Relaxed structures: amorphous Co70B15Fe10Zr5

A learned potential made each cell by melting and quenching, and DFT then relaxed it at 0 K.

A cell of the glass, with its volume free (B15Co69Fe10Zr5), relaxed in r2SCAN:
99
Lattice="10.1985 0 0 0 10.1985 0 0 0 10.1985" pbc="T T T"
Co 6.165 1.454 0.187
Co 3.873 2.384 0.218
Co 0.064 2.621 0.303
Co 2.305 4.204 0.299
Co 6.988 4.606 0.353
Co 1.838 1.021 0.65
Co 5.996 9.353 0.638
Co 3.843 8.026 0.946
Co 8.488 1.099 0.97
B 3.011 6.21 1.119
Fe 5.932 6.737 1.154
Co 4.418 4.677 1.26
Co 9.631 6.806 1.347
Co 0.11 9.801 1.367
B 2.518 9.452 1.478
Fe 8.012 8.82 1.556
Co 0.084 4.448 1.805
B 8.246 5.285 1.763
Co 7.957 3.126 1.908
Co 4.209 0.314 1.989
Co 5.473 2.741 1.992
Co 1.622 7.629 2.004
Zr 2.544 2.661 2.416
Co 6.604 0.729 2.644
Co 2.239 5.218 2.628
Co 6.384 4.968 2.719
Co 5.648 8.437 2.74
B 8.846 0.298 2.806
Co 10.066 2.074 2.883
Co 4.247 6.393 3.008
Co 7.922 6.862 3.007
Co 1.671 0.009 3.171
Co 9.762 8.528 3.195
B 4.583 4.186 3.253
Co 3.353 8.533 3.4
Co 0.329 6.271 3.548
B 6.167 6.793 3.903
B 5.076 9.891 3.945
Co 4.405 1.676 3.991
Zr 8.541 4.492 4.222
Co 8.065 1.678 4.297
Fe 0.983 4.034 4.271
Co 6.186 3.115 4.368
Zr 7.495 9.15 4.434
Co 10.014 0.264 4.629
B 9.075 7.107 4.633
Co 3.413 3.69 4.748
Co 1.274 8.297 4.678
Co 1.8 1.752 4.753
Co 2.616 5.97 4.924
Co 5.25 5.319 4.952
Co 3.408 10.06 5.12
Co 5.127 8.02 5.226
Co 5.929 0.853 5.64
Co 9.934 2.433 5.566
Co 7.414 6.556 5.657
Fe 0.428 6.248 5.949
Co 9.473 8.486 6.019
B 6.778 4.688 6.128
Fe 2.877 7.921 6.198
Co 3.425 1.921 6.386
Co 7.705 2.872 6.425
B 3.662 4.779 6.388
Co 1.668 3.681 6.495
Co 5.29 3.388 6.647
Fe 8.692 0.597 6.726
Zr 1.428 0.131 6.971
Co 9.376 4.556 7.008
B 4.612 7.785 7.213
Co 5.16 5.924 7.298
Zr 6.941 8.557 7.311
Co 4.445 9.753 7.297
Co 2.401 5.921 7.519
Co 8.897 6.859 7.8
Co 0.893 7.887 7.814
Fe 6.665 1.387 7.865
Co 9.891 2.407 7.91
B 9.411 9.143 7.922
Co 7.34 4.994 8.073
B 0.426 5.945 8.136
Co 3.377 3.824 8.218
Co 4.454 1.611 8.379
Co 3.097 8.011 8.605
Co 0.963 4.172 8.694
Co 2.017 2.006 8.766
B 5.675 10.081 8.946
Fe 5.515 3.695 9.104
Co 5.34 7.921 9.101
Co 10.115 0.481 9.243
B 5.971 5.951 9.243
Co 8.067 2.794 9.302
Fe 7.868 9.964 9.343
Fe 3.897 5.934 9.486
Co 9.61 8.205 9.724
Co 9.296 5.234 9.759
Co 7.616 7.039 9.807
Co 3.766 10.112 9.81
Co 1.397 6.447 9.946
Co 1.608 8.959 9.916

A cell of the glass, with its volume free (B15Co71Fe10Zr5), relaxed in r2SCAN:
101
Lattice="10.2698 0 0 0 10.2698 0 0 0 10.2698" pbc="T T T"
Co 0.949 0.96 0.065
Co 3.633 4.685 0.094
Co 8.172 0.643 0.192
Fe 2.942 2.505 0.177
Co 3.299 0.186 0.589
Co 9.737 9.184 0.62
Fe 5.85 0.265 0.734
Fe 0.508 6.713 0.733
Fe 3.127 6.953 0.824
Zr 7.829 3.435 0.891
B 8.651 7.333 0.854
Co 5.161 2.535 0.982
Co 0.979 4.04 1.003
Co 5.703 4.815 1.469
Co 5.221 8.375 1.471
B 0.927 10.224 1.735
Co 9.828 1.824 1.882
Co 9.247 5.38 1.926
Co 7.134 6.612 2.012
Co 1.556 8.312 2.046
Co 7.525 9.07 2.005
B 4.954 6.508 2.086
Co 1.981 1.692 2.168
Co 7.141 1.384 2.399
Co 3.684 9.685 2.617
Zr 3.253 4.311 2.658
Fe 9.553 7.768 2.752
Co 9.346 10.154 2.905
Fe 4.318 1.634 2.982
B 7.275 4.827 3.013
Co 3.458 7.307 3.149
Co 0.614 3.386 3.221
Co 5.947 3.312 3.252
Co 0.941 5.789 3.303
Co 5.842 10.033 3.493
Co 8.418 3.084 3.633
Co 5.938 7.8 3.67
Co 1.367 10.174 3.687
Co 5.286 5.576 3.903
Co 8.594 5.875 4.133
B 2.825 8.974 4.213
Co 2.335 2.08 4.446
Co 7.842 0.64 4.499
Co 1.355 7.832 4.602
Co 8.051 8.52 4.686
B 10.007 9.294 4.713
Co 10.121 1.438 4.785
B 9.738 7.459 4.836
Co 3.938 0.188 4.931
B 1.786 4.187 4.854
Co 2.859 5.919 4.871
Co 5.824 1.784 5.047
Co 4.002 3.627 5.245
Co 9.979 3.835 5.258
Fe 4.217 7.992 5.403
Zr 6.98 4.418 5.661
Co 0.351 5.928 5.844
Co 6.465 6.962 5.765
B 8.5 6.839 5.921
Co 6.127 9.507 5.871
Co 8.259 2.358 6.094
Zr 1.588 10.121 6.304
B 6.933 0.959 6.548
Co 4.502 5.63 6.471
Co 3.916 1.695 6.65
Co 1.648 2.656 6.555
Fe 8.748 10.09 6.556
B 9.989 1.647 6.827
Co 2.407 7.379 6.819
Co 2.192 4.873 6.856
Fe 10.077 8.073 6.896
Co 7.611 8.086 7.448
Co 4.064 9.773 7.391
Co 6.039 2.517 7.456
Co 9.923 3.753 7.548
Co 8.721 5.894 7.639
Co 5.198 7.775 7.697
Co 3.823 3.623 8.02
Co 6.267 5.731 8.029
B 0.658 1.928 8.247
Co 8.234 1.536 8.297
Co 0.893 6.208 8.267
Fe 6.398 10.151 8.321
Co 7.787 3.849 8.415
Co 10.206 0.025 8.476
Co 2.431 1.141 8.487
Co 3.504 6.236 8.586
B 8.422 9.522 8.777
Co 1.601 3.749 8.922
Co 4.672 1.341 9.096
Co 9.363 7.677 9.15
Zr 1.776 8.61 9.244
B 6.589 1.932 9.494
Co 5.691 3.971 9.47
Co 4.461 8.911 9.569
Co 9.773 5.011 9.661
Co 9.795 2.629 9.771
B 1.876 5.576 9.958
Co 7.635 5.896 9.968
Co 7.092 8.42 10.008
Co 5.353 6.571 10.143

A cell of the glass, with its volume free (B15Co69Fe10Zr5), relaxed in r2SCAN:
99
Lattice="10.1983 0 0 0 10.1983 0 0 0 10.1983" pbc="T T T"
Co 2.572 9.32 0.132
Co 6.722 1.237 0.265
Zr 3.859 1.592 0.588
Co 1.837 5.154 0.551
Co 0.895 7.633 0.619
B 10.059 1.585 0.683
Co 8.273 2.771 0.907
Fe 5.972 3.639 0.889
Co 4.751 6.116 0.876
Co 8.668 7.666 0.868
Co 7.299 5.55 1.028
Co 4.546 8.495 1.017
B 6.716 9.208 1.034
Co 9.644 4.727 1.444
Co 8.62 0.253 1.634
Co 1.567 2.754 1.618
Co 3.715 4.11 1.644
Co 1.159 0.339 1.894
Co 5.694 0.351 2.103
Co 6.412 7.533 2.132
B 3.168 9.751 2.068
Co 2.586 7.789 2.247
B 1.684 4.592 2.425
Co 0.633 6.351 2.537
Co 9.738 2.409 2.665
Co 9.927 8.557 2.686
B 4.553 7.116 2.793
Co 5.121 2.807 2.978
Co 7.724 4.03 2.958
Co 8.33 6.384 2.958
Co 5.7 5.333 3.101
Co 3.423 1.143 3.214
Co 7.433 1.71 3.166
Co 3.103 5.767 3.311
Co 4.568 9.072 3.464
Fe 7.483 9.194 3.485
Co 2.741 3.441 3.739
Co 9.643 0.455 3.849
Co 1.905 9.305 3.889
Co 1.408 1.635 4.208
Co 5.644 0.895 4.39
Zr 0.221 4.419 4.394
B 4.393 4.471 4.417
B 9.594 6.857 4.353
Co 6.305 7.302 4.435
Co 1.377 6.993 4.717
Co 6.228 3.538 4.865
Co 8.414 2.714 5.086
Co 7.94 5.376 5.09
Co 9.902 8.675 5.06
Co 4.062 2.416 5.341
Zr 3.851 7.438 5.319
B 0.914 0.052 5.495
Fe 3.332 0.096 5.474
Fe 8.077 0.332 5.574
Co 2.966 5.009 5.735
Co 5.696 9.31 5.788
Fe 7.82 8.02 5.996
Co 10.168 1.727 6.142
Co 5.729 5.548 6.052
Fe 1.921 3.014 6.226
B 1.652 8.781 6.181
Co 9.76 6.547 6.332
Co 6.38 1.733 6.435
B 1.083 5.232 6.546
Co 4.651 3.783 7.141
Fe 7.278 3.762 7.055
Co 1.932 6.908 7.12
Co 9.833 3.943 7.174
Co 9.671 9.587 7.215
Co 1.755 0.479 7.305
Co 4.58 0.774 7.392
Co 7.795 5.939 7.432
Co 5.955 7.678 7.528
Co 4.053 6.085 7.745
Co 6.954 9.953 7.65
Co 3.509 8.73 7.767
B 1.05 2.541 8.091
Co 3.144 2.296 8.249
Co 2.1 4.55 8.168
Co 8.536 7.932 8.379
Zr 8.841 1.692 8.455
Co 1.188 8.628 8.473
B 3.097 0.284 8.8
Co 5.851 2.548 8.779
Fe 5.974 5.32 8.924
Zr 0.054 6.025 8.941
B 4.676 7.542 9.171
Co 8.102 4.225 9.291
Fe 5.255 9.72 9.33
Co 4.007 4.236 9.527
B 7.891 6.296 9.457
Co 2.798 6.904 9.514
Fe 7.916 9.651 9.647
Co 1.427 1.287 9.675
Co 0.157 3.44 9.749
B 2.171 3.25 9.842
Co 6.497 7.619 9.936
Co 10.156 9.625 10.167

A cell of the glass, with its volume free (B15Co71Fe10Zr5), relaxed in r2SCAN:
101
Lattice="10.2766 0 0 0 10.2766 0 0 0 10.2766" pbc="T T T"
Co 3.292 6.044 0.051
Co 1.599 0.466 0.182
Fe 6.508 2.317 0.164
Co 3.792 10.01 0.194
Co 8.797 2.375 0.354
Co 5.313 4.527 0.413
Fe 2.416 8.213 0.476
Co 9.221 4.794 0.591
B 5.58 9.199 0.755
Co 9.758 0.352 0.947
Co 1.046 2.757 0.857
Co 0.755 6.493 0.937
Fe 7.587 9.952 0.909
Co 7.098 6.247 1.11
Co 4.852 7.386 1.066
Co 2.771 4.363 1.458
Co 8.855 7.94 1.501
Co 5.429 0.616 1.801
Co 2.952 1.169 1.909
Co 7.238 3.894 2.039
Co 4.55 3.057 2.163
Fe 1.224 9.232 2.279
Co 7.95 1.362 2.401
Co 9.52 3.256 2.393
Co 2.689 6.844 2.544
Co 3.864 9.165 2.556
B 6.188 2.127 2.686
Co 8.81 5.848 2.685
Co 0.427 1.294 2.826
Co 0.79 4.956 2.864
Zr 5.142 5.562 2.926
Zr 6.577 8.458 3.07
Co 9.213 9.622 3.247
Co 2.153 2.862 3.273
Co 0.196 7.384 3.259
B 2.763 4.988 3.425
Co 4.37 1.487 3.945
B 4.282 7.731 3.919
Co 2.378 0.251 4.008
B 8.522 4.126 3.953
Fe 6.386 3.305 4.298
B 1.59 6.309 4.291
Co 7.3 5.66 4.41
Fe 6.467 0.673 4.491
Co 2.375 8.247 4.527
Co 8.44 1.964 4.562
Co 0.066 3.174 4.573
Co 3.981 3.695 4.598
Co 9.885 5.704 5.03
Co 3.564 6.155 5.012
Co 0.176 0.725 5.067
Co 1.842 4.479 5.149
Co 8.3 7.64 5.062
Co 4.655 9.427 5.15
Co 0.201 8.554 5.28
Co 5.667 7.161 5.376
Co 8.422 9.961 5.516
Co 2.157 2.169 5.603
B 6.67 8.964 5.604
B 3.611 0.755 5.724
Co 8.279 4.103 5.99
Co 5.546 4.745 5.972
Co 2.01 10.028 6.327
Co 1.626 6.455 6.389
Co 4.536 2.296 6.501
Co 6.804 2.506 6.486
Co 3.389 8.108 6.779
B 0.703 1.293 6.931
Fe 7.318 6.132 6.948
Co 6.567 0.242 6.996
Co 8.922 1.64 6.962
Zr 0.38 3.795 7.111
Fe 3.224 4.097 7.15
Co 9.756 7.046 7.158
B 1.191 8.308 7.225
Co 10.068 9.807 7.338
Co 5.768 8.293 7.42
Co 4.335 6.146 7.457
Co 8.011 8.526 7.591
Co 4.204 0.111 7.678
Co 2.355 1.712 7.921
B 5.581 1.758 8.165
Fe 5.94 3.936 8.286
B 7.339 1.897 8.367
Co 8.372 3.675 8.622
Co 2.014 6.982 8.632
Co 2.187 9.493 8.627
Co 0.097 1.552 8.945
Co 8.303 0.253 8.974
B 4.063 4.739 9.024
Fe 0.094 5.64 9.019
Co 8.124 6.285 9.143
Co 4.292 8.193 9.104
Co 1.987 4.203 9.349
Co 5.727 6.242 9.253
Co 5.899 0.16 9.414
B 10.247 3.538 9.563
Zr 10.05 8.519 9.576
Zr 3.833 2.378 9.835
Co 6.919 8.199 9.842
B 7.261 4.543 10.165
